Relaxed crystal structures

Ca5TlGe2 (I4/mcm), relaxed in r2SCAN:
{"group": "I4/mcm", "cell": {"a": 7.813, "c": 15.266}, "sites": [["Ca", "4c", 0, 0, 0], ["Ca", "16l", 0.1763, 0.6763, 0.1363], ["Tl", "4a", 0, 0, 0.25], ["Ge", "8h", 0.3839, 0.8839, 0]]}

Ca5TlGe2 (I4/mcm), relaxed in PBE:
{"group": "I4/mcm", "cell": {"a": 7.846, "c": 15.366}, "sites": [["Ca", "4c", 0, 0, 0], ["Ca", "16l", 0.1748, 0.6748, 0.1369], ["Tl", "4a", 0, 0, 0.25], ["Ge", "8h", 0.3826, 0.8826, 0]]}

Sr5TlGe2 (I4/mcm), relaxed in r2SCAN:
{"group": "I4/mcm", "cell": {"a": 8.29, "c": 16.354}, "sites": [["Sr", "4c", 0, 0, 0], ["Sr", "16l", 0.1764, 0.6764, 0.1354], ["Tl", "4a", 0, 0, 0.25], ["Ge", "8h", 0.3883, 0.8883, 0]]}

Ba5TlGe2 (I4/mcm), relaxed in r2SCAN:
{"group": "I4/mcm", "cell": {"a": 8.704, "c": 17.375}, "sites": [["Ba", "4c", 0, 0, 0], ["Ba", "16l", 0.1755, 0.6755, 0.1348], ["Tl", "4a", 0, 0, 0.25], ["Ge", "8h", 0.3928, 0.8928, 0]]}

Sr5HgGe2 (I4/mcm), relaxed in PBE:
{"group": "I4/mcm", "cell": {"a": 8.268, "c": 16.465}, "sites": [["Sr", "4c", 0, 0, 0], ["Sr", "16l", 0.1739, 0.6739, 0.1373], ["Hg", "4a", 0, 0, 0.25], ["Ge", "8h", 0.3866, 0.8866, 0]]}

Ba5HgGe2 (I4/mcm), relaxed in r2SCAN:
{"group": "I4/mcm", "cell": {"a": 8.619, "c": 17.466}, "sites": [["Ba", "4c", 0, 0, 0], ["Ba", "16l", 0.1749, 0.6749, 0.135], ["Hg", "4a", 0, 0, 0.25], ["Ge", "8h", 0.3926, 0.8926, 0]]}

Sr5HgGe2 (I4/mcm), no spin, relaxed in r2SCAN:
{"group": "I4/mcm", "cell": {"a": 8.226, "c": 16.395}, "sites": [["Sr", "4c", 0, 0, 0], ["Sr", "16l", 0.1747, 0.6747, 0.1365], ["Hg", "4a", 0, 0, 0.25], ["Ge", "8h", 0.3875, 0.8875, 0]]}

Ca5InGe2 (I4/mcm), relaxed in r2SCAN:
{"group": "I4/mcm", "cell": {"a": 7.836, "c": 15.261}, "sites": [["Ca", "4c", 0, 0, 0], ["Ca", "16l", 0.1765, 0.6765, 0.136], ["In", "4a", 0, 0, 0.25], ["Ge", "8h", 0.3843, 0.8843, 0]]}

Sr4CaTlGe2 (I4/mcm), relaxed in r2SCAN:
{"group": "I4/mcm", "cell": {"a": 8.121, "c": 16.487}, "sites": [["Ca", "4c", 0, 0, 0], ["Sr", "16l", 0.1762, 0.6762, 0.1338], ["Tl", "4a", 0, 0, 0.25], ["Ge", "8h", 0.3847, 0.8847, 0]]}
